Relaxed structures from a DFT study of the reaction SnCl4(g) → SnCl3* + Cl* (dissociative adsorption) at neighbouring atoms of two dimers in one row (bare Ge and bare Ge) on otherwise H-covered Si(001)-2×1

They can include metastable forms and reference structures, such as a clean host or a free molecule. Learned potentials proposed many of the starting structures, and made any amorphous part.

A slab (Cl4Ge2H46Si110Sn), relaxed in r2SCAN+rVV10 with the first 64 atoms held:
163
Lattice="15.3748 0 0 0 15.3748 0 0 0 30" pbc="T T F"
H 1.922 0.789 6
H 5.766 0.789 6
H 9.609 0.789 6
H 13.453 0.789 6
H 1.922 3.055 6
H 5.766 3.055 6
H 9.609 3.055 6
H 13.453 3.055 6
H 1.922 4.633 6
H 5.766 4.633 6
H 9.609 4.633 6
H 13.453 4.633 6
H 1.922 6.899 6
H 5.766 6.899 6
H 9.609 6.899 6
H 13.453 6.899 6
H 1.922 8.476 6
H 5.766 8.476 6
H 9.609 8.476 6
H 13.453 8.476 6
H 1.922 10.742 6
H 5.766 10.742 6
H 9.609 10.742 6
H 13.453 10.742 6
H 1.922 12.32 6
H 5.766 12.32 6
H 9.609 12.32 6
H 13.453 12.32 6
H 1.922 14.586 6
H 5.766 14.586 6
H 9.609 14.586 6
H 13.453 14.586 6
Si 1.922 1.922 6.968
Si 5.766 1.922 6.968
Si 9.609 1.922 6.968
Si 13.453 1.922 6.968
Si 1.922 5.766 6.968
Si 5.766 5.766 6.968
Si 9.609 5.766 6.968
Si 13.453 5.766 6.968
Si 1.922 9.609 6.968
Si 5.766 9.609 6.968
Si 9.609 9.609 6.968
Si 13.453 9.609 6.968
Si 1.922 13.453 6.968
Si 5.766 13.453 6.968
Si 9.609 13.453 6.968
Si 13.453 13.453 6.968
Si 0 1.922 8.327
Si 3.844 1.922 8.327
Si 7.687 1.922 8.327
Si 11.531 1.922 8.327
Si 0 5.766 8.327
Si 3.844 5.766 8.327
Si 7.687 5.766 8.327
Si 11.531 5.766 8.327
Si 0 9.609 8.327
Si 3.844 9.609 8.327
Si 7.687 9.609 8.327
Si 11.531 9.609 8.327
Si 0 13.453 8.327
Si 3.844 13.453 8.327
Si 7.687 13.453 8.327
Si 11.531 13.453 8.327
Si 3.876 0 9.685
Si 11.568 0 9.682
Si 15.347 -0.001 9.685
Si 3.873 3.842 9.681
Si 7.654 3.844 9.685
Si 11.568 3.844 9.68
Si 15.344 3.844 9.682
Si 3.873 7.686 9.683
Si 7.653 7.688 9.685
Si 11.563 7.687 9.685
Si 15.342 7.686 9.681
Si 3.873 11.533 9.684
Si 7.653 11.532 9.688
Si 11.563 11.532 9.685
Si 15.345 11.533 9.684
Si 7.654 15.373 9.688
Si 9.614 0.004 10.956
Si 1.922 3.842 10.959
Si 9.614 3.844 10.952
Si 1.919 7.685 10.959
Si 9.606 7.687 10.961
Si 1.922 11.534 10.964
Si 9.609 11.538 10.964
Si 1.925 15.371 10.964
Si 5.762 -0.001 11.13
Si 13.456 0.003 11.122
Si 5.76 3.837 11.121
Si 13.457 3.842 11.12
Si 5.762 7.683 11.124
Si 13.454 7.682 11.122
Si 5.761 11.541 11.128
Si 13.454 11.534 11.123
Si 1.923 1.921 12.274
Si 9.616 1.926 12.269
Si 1.922 5.764 12.275
Si 9.616 5.763 12.276
Si 1.916 9.607 12.271
Si 9.614 9.612 12.28
Si 1.932 13.452 12.288
Si 9.617 13.461 12.282
Si 5.761 1.92 12.531
Si 13.456 1.924 12.524
Si 5.748 5.756 12.521
Si 13.46 5.76 12.523
Si 5.731 9.612 12.516
Si 13.462 9.607 12.515
Si 5.751 13.457 12.544
Si 13.46 13.457 12.523
Si 7.781 5.698 13.743
Si 7.763 9.595 13.734
Si 0.109 1.922 13.765
Si 3.73 1.919 13.773
Si 7.802 1.92 13.754
Si 11.427 1.923 13.762
Si 0.111 5.763 13.769
Si 3.727 5.763 13.776
Si 11.434 5.754 13.768
Si 0.106 9.605 13.766
Si 3.716 9.607 13.776
Si 11.441 9.604 13.765
Si 0.109 13.454 13.767
Si 3.73 13.451 13.807
Si 7.794 13.51 13.762
Si 11.436 13.47 13.773
Si 0.708 0.002 14.989
Si 3.114 0.008 15.007
Si 8.421 0.031 15.003
Si 10.826 0.013 15.001
Si 0.716 3.841 14.99
Si 3.124 3.84 14.994
Si 8.409 3.819 14.997
Si 10.817 3.837 14.992
Si 0.715 7.685 14.989
Si 3.124 7.684 14.998
Ge 8.429 7.652 14.951
Si 10.88 7.68 14.996
Si 0.701 11.528 14.986
Si 3.107 11.52 15.008
Ge 8.443 11.529 14.95
Si 10.892 11.532 14.993
H 0.162 0.004 16.377
H 3.625 0.041 16.405
H 11.374 0.021 16.387
H 7.879 0.065 16.386
H 0.175 3.841 16.38
H 3.66 3.842 16.386
H 7.858 3.83 16.382
H 11.357 3.838 16.383
H 0.171 7.686 16.379
H 3.66 7.689 16.389
H 11.366 7.686 16.404
H 0.155 11.524 16.375
H 3.613 11.476 16.407
H 11.382 11.519 16.399
Cl 7.6 7.701 16.972
Cl 5.738 13.464 17.195
Sn 7.592 12.017 17.381
Cl 9.262 13.361 18.344
Cl 6.951 10.583 19.092
